Relaxed structures: Cmce CoGe2(110) on Fm-3m Au(100)

1 cell of CoGe2(110) on 4 of Au(100), with [1-10] along [011]; the film is strained by +4.1% and −4.0% in the plane and +0.5% along its normal. The learned potential PET-MAD placed the film on the substrate, for up to three pairs of terminations. DFT then relaxed up to 6 Å on each side of the interface, with the rest of the substrate held and the rest of the film rigid, and the same atoms of each slab alone.

The interface (24 Au, 10 Co and 20 Ge atoms), relaxed in r2SCAN+rVV10:
54
Lattice="5.8147 0 0 0 5.8147 0 0 0 38.4" pbc="T T F"
Au 1.456 1.448 7.326
Au 4.364 1.448 7.326
Au 1.456 4.355 7.326
Au 4.364 4.355 7.326
Au 0.001 2.9 9.363
Au 2.908 2.9 9.363
Au 0.001 5.807 9.363
Au 2.908 5.807 9.363
Au 1.46 1.457 11.431
Au 4.368 1.457 11.431
Au 1.46 4.364 11.431
Au 4.368 4.364 11.431
Au 0.008 0.018 13.477
Au 2.915 0.016 13.462
Au 0.014 2.92 13.495
Au 2.911 2.918 13.451
Au 1.538 1.483 15.54
Au 4.299 1.502 15.528
Au 1.508 4.382 15.511
Au 4.313 4.353 15.498
Au 5.76 0.091 17.372
Au 0.05 2.926 17.425
Au 2.894 5.604 17.741
Au 2.651 2.565 18.51
Co 0.98 4.525 19.29
Ge 4.974 0.065 19.797
Ge 4.908 3.065 19.754
Ge 1.75 0.756 20.331
Co 3.14 4.554 20.296
Ge 1.223 3.593 21.412
Co 5.555 1.62 21.514
Ge 3.731 0.131 22.202
Ge 3.734 3.101 22.201
Co 1.918 1.615 22.676
Ge 0.486 5.437 22.942
Ge 5.801 2.522 23.866
Co 4.346 4.513 24.068
Ge 2.523 0.202 24.66
Ge 2.5 3.048 24.656
Co 0.705 4.516 25.237
Ge 5.05 0.7 25.438
Ge 4.56 3.604 26.345
Co 3.088 1.639 26.544
Ge 1.276 0.142 27.135
Ge 1.233 3.086 27.149
Co 5.279 1.583 27.747
Ge 3.838 5.436 27.905
Ge 3.353 2.521 28.805
Co 1.866 4.517 28.926
Ge 0.052 0.14 29.672
Ge 0.065 3.08 29.702
Co 4.04 4.482 30.082
Ge 2.608 0.447 30.486
Ge 2.303 2.981 31.055

The strained slab of Cmce CoGe2(110) alone (10 Co and 20 Ge atoms), relaxed in r2SCAN+rVV10:
30
Lattice="5.8147 0 0 0 5.8147 0 0 0 25.6" pbc="T T F"
Co 0.296 4.709 7.062
Ge 4.638 0.577 7.178
Ge 4.683 2.97 7.291
Co 3.21 4.685 7.879
Ge 1.542 0.539 8.106
Ge 1.239 3.567 8.822
Co 5.533 1.671 9.267
Ge 3.741 0.215 9.797
Ge 3.703 3.142 9.755
Co 1.889 1.642 10.28
Ge 0.489 5.396 10.516
Ge 5.792 2.565 11.484
Co 4.322 4.539 11.615
Ge 2.512 0.232 12.241
Ge 2.488 3.078 12.237
Co 0.693 4.546 12.818
Ge 5.038 0.729 13.019
Ge 4.548 3.634 13.926
Co 3.076 1.669 14.124
Ge 1.265 0.172 14.716
Ge 1.221 3.116 14.73
Co 5.267 1.612 15.328
Ge 3.826 5.465 15.486
Ge 3.341 2.55 16.386
Co 1.854 4.547 16.507
Ge 0.04 0.169 17.253
Ge 0.053 3.109 17.283
Co 4.028 4.512 17.663
Ge 2.597 0.476 18.067
Ge 2.291 3.01 18.636

The interface (24 Au, 10 Co and 20 Ge atoms), relaxed in r2SCAN+rVV10:
54
Lattice="5.8147 0 0 0 5.8147 0 0 0 38.4" pbc="T T F"
Au 1.456 1.448 7.477
Au 4.364 1.448 7.477
Au 1.456 4.355 7.477
Au 4.364 4.355 7.477
Au 0.001 2.9 9.514
Au 2.908 2.9 9.514
Au 0.001 5.807 9.514
Au 2.908 5.807 9.514
Au 1.46 1.457 11.581
Au 4.368 1.457 11.581
Au 1.46 4.364 11.581
Au 4.368 4.364 11.581
Au 2.89 0.011 13.632
Au 0.018 2.933 13.604
Au 2.886 2.93 13.622
Au 0.038 5.813 13.628
Au 4.367 1.498 15.547
Au 4.366 4.37 15.635
Au 1.411 1.525 15.73
Au 1.462 4.335 15.77
Au 3.044 0.167 17.523
Au 5.452 2.79 17.74
Au 5.805 5.769 17.799
Au 2.53 3.036 18.242
Ge 1.836 0.157 19.642
Co 0.443 4.085 19.789
Ge 4.397 2.695 20.215
Ge 4.45 5.539 20.242
Co 2.642 4.081 20.864
Ge 1.185 2.149 20.971
Co 4.998 1.193 22.043
Ge 0.663 5.016 22.028
Ge 3.207 2.671 22.756
Ge 3.193 5.531 22.761
Co 1.346 1.204 23.297
Ge 5.736 3.16 23.515
Ge 5.24 0.271 24.448
Co 3.805 4.13 24.65
Ge 2.001 2.622 25.228
Ge 1.95 5.589 25.255
Co 0.165 4.047 25.819
Ge 4.517 2.118 25.983
Ge 4.027 5.042 26.942
Co 2.542 1.178 27.15
Ge 0.748 2.674 27.739
Ge 0.744 5.525 27.723
Co 4.732 1.207 28.235
Ge 3.335 3.169 28.437
Ge 2.799 0.226 29.643
Co 1.375 4.117 29.561
Ge 5.458 5.683 30.183
Ge 5.473 2.48 30.264
Co 3.776 4.05 30.514
Ge 2.286 2.374 30.923

The strained slab of Cmce CoGe2(110) alone (10 Co and 20 Ge atoms), relaxed in r2SCAN+rVV10:
30
Lattice="5.8147 0 0 0 5.8147 0 0 0 25.6" pbc="T T F"
Ge 1.641 0.012 7.084
Co 0.126 4.156 7.485
Ge 4.25 5.712 7.796
Ge 4.279 2.516 7.865
Ge 1.109 2.16 8.383
Co 2.548 4.064 8.43
Ge 0.61 5.033 9.582
Co 5.019 1.183 9.783
Ge 3.179 2.667 10.321
Ge 3.178 5.528 10.303
Co 1.367 1.213 10.856
Ge 5.735 3.181 11.086
Ge 5.222 0.274 12.048
Co 3.773 4.138 12.206
Ge 1.981 2.635 12.798
Ge 1.93 5.603 12.825
Co 0.145 4.061 13.389
Ge 4.497 2.131 13.553
Ge 4.008 5.055 14.512
Co 2.522 1.191 14.72
Ge 0.728 2.687 15.309
Ge 0.724 5.538 15.293
Co 4.713 1.22 15.805
Ge 3.315 3.182 16.007
Co 1.355 4.13 17.131
Ge 2.779 0.239 17.213
Ge 5.453 2.493 17.834
Ge 5.438 5.696 17.753
Co 3.755 4.063 18.084
Ge 2.266 2.387 18.493

The interface (24 Au, 10 Co and 20 Ge atoms), relaxed in r2SCAN+rVV10:
54
Lattice="5.8147 0 0 0 5.8147 0 0 0 38.4" pbc="T T F"
Au 1.456 1.448 7.442
Au 4.364 1.448 7.442
Au 1.456 4.355 7.442
Au 4.364 4.355 7.442
Au 0.001 2.9 9.479
Au 2.908 2.9 9.479
Au 0.001 5.807 9.479
Au 2.908 5.807 9.479
Au 1.46 1.457 11.547
Au 4.368 1.457 11.547
Au 1.46 4.364 11.547
Au 4.368 4.364 11.547
Au 0.019 0 13.587
Au 2.887 0.007 13.593
Au 0.017 2.927 13.584
Au 2.898 2.91 13.569
Au 4.408 1.418 15.558
Au 4.252 4.353 15.593
Au 1.477 1.491 15.662
Au 1.437 4.447 15.694
Au 5.699 3.03 17.542
Au 3.065 2.098 17.913
Au 4.705 5.658 17.986
Au 2.184 4.625 18.447
Ge 0.954 1.009 18.924
Ge 0.315 3.545 20.026
Co 4.698 1.602 20.073
Ge 2.918 3.041 20.714
Ge 2.926 0.159 20.752
Co 1.089 1.599 21.295
Ge 5.462 5.495 21.448
Ge 4.975 2.497 22.428
Co 3.53 4.49 22.555
Ge 1.705 0.171 23.208
Ge 1.695 3.038 23.219
Co 5.685 4.516 23.757
Ge 4.226 0.67 23.976
Ge 3.769 3.574 24.908
Co 2.297 1.636 25.11
Ge 0.515 0.102 25.683
Ge 0.464 3.07 25.71
Co 4.502 1.552 26.28
Ge 3.03 5.42 26.446
Ge 2.534 2.466 27.387
Co 1.056 4.485 27.598
Ge 5.11 0.2 28.201
Ge 5.039 3.039 28.167
Co 3.263 4.547 28.68
Ge 1.814 0.615 29.035
Ge 1.472 3.408 29.771
Co 5.692 1.696 30.03
Ge 4.066 0.055 30.665
Ge 4.061 3.299 30.705
Co 2.407 1.678 30.966

The strained slab of Cmce CoGe2(110) alone (10 Co and 20 Ge atoms), relaxed in r2SCAN+rVV10:
30
Lattice="5.8147 0 0 0 5.8147 0 0 0 25.6" pbc="T T F"
Ge 0.567 0.064 6.914
Ge 0.291 3.35 7.532
Co 4.658 1.563 7.926
Ge 2.82 0.148 8.334
Ge 2.846 3.018 8.356
Co 1.024 1.59 9.037
Ge 5.371 5.453 9.215
Ge 4.922 2.533 10.111
Co 3.459 4.487 10.219
Ge 1.68 0.176 10.871
Ge 1.654 3.039 10.875
Co 5.639 4.525 11.441
Ge 4.185 0.688 11.669
Ge 3.724 3.586 12.582
Co 2.252 1.649 12.784
Ge 0.47 0.114 13.357
Ge 0.42 3.082 13.384
Co 4.457 1.565 13.954
Ge 2.985 5.433 14.12
Ge 2.49 2.479 15.061
Co 1.012 4.497 15.272
Ge 4.995 3.051 15.841
Ge 5.066 0.213 15.875
Co 3.218 4.56 16.354
Ge 1.77 0.627 16.709
Ge 1.428 3.421 17.445
Co 5.648 1.708 17.704
Ge 4.022 0.067 18.339
Ge 4.017 3.312 18.378
Co 2.363 1.691 18.64
